Relaxed surfaces of Ti2Si2O7 (C2/m)

Miller indices refer to the conventional cell with roughly a = 6.4 Å, b = 8.3 Å, c = 4.7 Å, beta = 102.0°. A slab's termination, or an adsorbate's site, needn't be the most stable one. Unless it was free, the lattice is the bulk crystal's, which may come from another functional.

A (110) slab (14 O, 4 Si and 4 Ti atoms), relaxed in r2SCAN:
22
Lattice="4.6336 0 0 -0.7852 5.1551 0 0 0 23.7714" pbc="T T F"
O 0.743 1.882 7.283
O 2.426 4.186 7.503
Ti 4.027 0.714 7.941
Si 1.663 2.907 8.167
O 2.76 1.943 8.941
O 0.646 3.511 9.283
O -0.025 0.483 9.837
Si 0.13 4.456 10.471
Ti 3.309 1.634 10.929
O 1.406 5.086 11.242
O 3.844 3.49 11.412
O 1.875 2.361 12.359
O 4.312 0.764 12.529
Ti 2.41 4.217 12.841
Si 0.955 1.395 13.299
O 1.895 0.212 13.934
O 0.439 2.339 14.488
O 2.958 3.907 14.83
Si 4.056 2.944 15.604
Ti 1.692 5.137 15.829
O 3.292 1.664 16.268
O 0.342 3.968 16.488

A (110) slab with H2O added as an adsorbate (2 H, 29 O, 8 Si and 8 Ti atoms), relaxed in r2SCAN with the first 28 atoms held:
47
Lattice="3.8484 5.1551 0 -5.4187 5.1551 0 0 0 23.7714" pbc="T T F"
O 0.743 1.882 6.033
O -0.042 7.038 6.033
O -2.207 4.186 6.253
O 2.426 4.186 6.253
Ti -0.607 0.714 6.691
Ti -1.392 5.869 6.691
Si -2.971 2.907 6.917
Si 1.663 2.907 6.917
O -1.873 1.943 7.691
O -2.659 7.098 7.691
O 0.646 3.511 8.033
O -0.139 8.666 8.033
O -0.025 0.483 8.587
O -0.81 5.638 8.587
Si -4.504 4.456 9.221
Si 0.13 4.456 9.221
Ti -1.325 1.634 9.679
Ti -2.11 6.789 9.679
O -3.227 5.086 9.992
O 1.406 5.086 9.992
O -0.79 3.49 10.162
O -1.575 8.645 10.162
O -3.544 7.516 11.109
O 1.09 7.516 11.109
O -0.321 0.764 11.279
O -1.106 5.919 11.279
Ti -2.224 4.217 11.591
Ti 2.41 4.217 11.591
Si 0.951 1.401 12.045
Si 0.189 6.524 12.051
O 1.114 5.349 12.697
O -3.531 5.373 12.692
O 0.443 2.361 13.22
O -0.323 7.48 13.241
O -1.678 3.928 13.564
O -2.435 9.042 13.58
Si -0.582 2.951 14.333
Si -1.345 8.074 14.337
Ti -2.929 5.132 14.565
Ti 1.752 5.094 14.659
O -1.354 1.678 14.97
O -2.12 6.811 15.036
O 0.316 3.937 15.253
O -0.439 9.094 15.27
H -1.838 9.489 16.467
O 2.626 4.512 16.595
H 2.217 3.679 16.858

A (110) slab with H2O added as an adsorbate (2 H, 29 O, 8 Si and 8 Ti atoms), relaxed in r2SCAN with the first 28 atoms held:
47
Lattice="3.8484 5.1551 0 -5.4187 5.1551 0 0 0 23.7714" pbc="T T F"
O 0.743 1.882 6.033
O -0.042 7.038 6.033
O -2.207 4.186 6.253
O 2.426 4.186 6.253
Ti -0.607 0.714 6.691
Ti -1.392 5.869 6.691
Si -2.971 2.907 6.917
Si 1.663 2.907 6.917
O -1.873 1.943 7.691
O -2.659 7.098 7.691
O 0.646 3.511 8.033
O -0.139 8.666 8.033
O -0.025 0.483 8.587
O -0.81 5.638 8.587
Si -4.504 4.456 9.221
Si 0.13 4.456 9.221
Ti -1.325 1.634 9.679
Ti -2.11 6.789 9.679
O -3.227 5.086 9.992
O 1.406 5.086 9.992
O -0.79 3.49 10.162
O -1.575 8.645 10.162
O -3.544 7.516 11.109
O 1.09 7.516 11.109
O -0.321 0.764 11.279
O -1.106 5.919 11.279
Ti -2.224 4.217 11.591
Ti 2.41 4.217 11.591
Si 0.167 6.557 12.037
Si 0.952 1.4 12.054
O -3.535 5.393 12.72
O 1.103 5.377 12.687
O 0.386 2.383 13.192
O -0.329 7.562 13.172
O -1.71 3.943 13.616
O -2.467 9.062 13.586
Si -0.615 2.967 14.329
Si -1.328 8.102 14.325
Ti 1.674 5.126 14.56
Ti -3.034 5.219 14.681
O -1.318 1.651 15.032
O -2.005 6.804 14.988
O 0.374 3.91 15.252
O -0.441 9.066 15.261
H 0.237 1.122 16.075
H 1.407 2.118 16.168
O -4.216 6.328 16.187

A (110) slab with NH3 added as an adsorbate (3 H, 1 N, 28 O, 8 Si and 8 Ti atoms), relaxed in r2SCAN with the first 28 atoms held:
48
Lattice="3.8484 5.1551 0 -5.4187 5.1551 0 0 0 23.7714" pbc="T T F"
O 0.743 1.882 6.033
O -0.042 7.038 6.033
O -2.207 4.186 6.253
O 2.426 4.186 6.253
Ti -0.607 0.714 6.691
Ti -1.392 5.869 6.691
Si -2.971 2.907 6.917
Si 1.663 2.907 6.917
O -1.873 1.943 7.691
O -2.659 7.098 7.691
O 0.646 3.511 8.033
O -0.139 8.666 8.033
O -0.025 0.483 8.587
O -0.81 5.638 8.587
Si -4.504 4.456 9.221
Si 0.13 4.456 9.221
Ti -1.325 1.634 9.679
Ti -2.11 6.789 9.679
O -3.227 5.086 9.992
O 1.406 5.086 9.992
O -0.79 3.49 10.162
O -1.575 8.645 10.162
O -3.544 7.516 11.109
O 1.09 7.516 11.109
O -0.321 0.764 11.279
O -1.106 5.919 11.279
Ti -2.224 4.217 11.591
Ti 2.41 4.217 11.591
Si 0.166 6.556 12.045
Si 0.975 1.368 12.052
O -3.517 5.346 12.696
O 1.108 5.377 12.689
O 0.455 2.322 13.238
O -0.346 7.503 13.233
O -2.468 9.073 13.55
O -1.646 3.892 13.596
Si -0.546 2.93 14.349
Si -1.385 8.098 14.33
Ti 1.72 5.143 14.557
Ti -2.898 5.074 14.674
O -2.157 6.838 14.992
O -1.315 1.666 15.056
O 0.387 3.945 15.257
O -0.506 9.103 15.252
H -1.074 4.458 16.666
N -2.075 4.638 16.722
H -2.532 3.829 17.124
H -2.223 5.436 17.328

A (110) slab with NH3 added as an adsorbate (3 H, 1 N, 28 O, 8 Si and 8 Ti atoms), relaxed in r2SCAN with the first 28 atoms held:
48
Lattice="3.8484 5.1551 0 -5.4187 5.1551 0 0 0 23.7714" pbc="T T F"
O 0.743 1.882 6.033
O -0.042 7.038 6.033
O -2.207 4.186 6.253
O 2.426 4.186 6.253
Ti -0.607 0.714 6.691
Ti -1.392 5.869 6.691
Si -2.971 2.907 6.917
Si 1.663 2.907 6.917
O -1.873 1.943 7.691
O -2.659 7.098 7.691
O 0.646 3.511 8.033
O -0.139 8.666 8.033
O -0.025 0.483 8.587
O -0.81 5.638 8.587
Si -4.504 4.456 9.221
Si 0.13 4.456 9.221
Ti -1.325 1.634 9.679
Ti -2.11 6.789 9.679
O -3.227 5.086 9.992
O 1.406 5.086 9.992
O -0.79 3.49 10.162
O -1.575 8.645 10.162
O -3.544 7.516 11.109
O 1.09 7.516 11.109
O -0.321 0.764 11.279
O -1.106 5.919 11.279
Ti -2.224 4.217 11.591
Ti 2.41 4.217 11.591
Si 0.167 6.556 12.034
Si 0.95 1.402 12.057
O -3.539 5.393 12.723
O 1.102 5.373 12.682
O 0.393 2.381 13.203
O -0.33 7.568 13.161
O -1.715 3.939 13.6
O -2.461 9.061 13.599
Si -0.62 2.972 14.328
Si -1.323 8.092 14.324
Ti 1.667 5.131 14.556
Ti -3.036 5.215 14.682
O -1.341 1.663 15.022
O -1.986 6.781 14.979
O 0.348 3.937 15.25
O -0.423 9.026 15.28
H 0.259 1.137 16.207
N -4.163 6.229 16.403
H -3.83 7.164 16.602
H -4.053 5.653 17.23
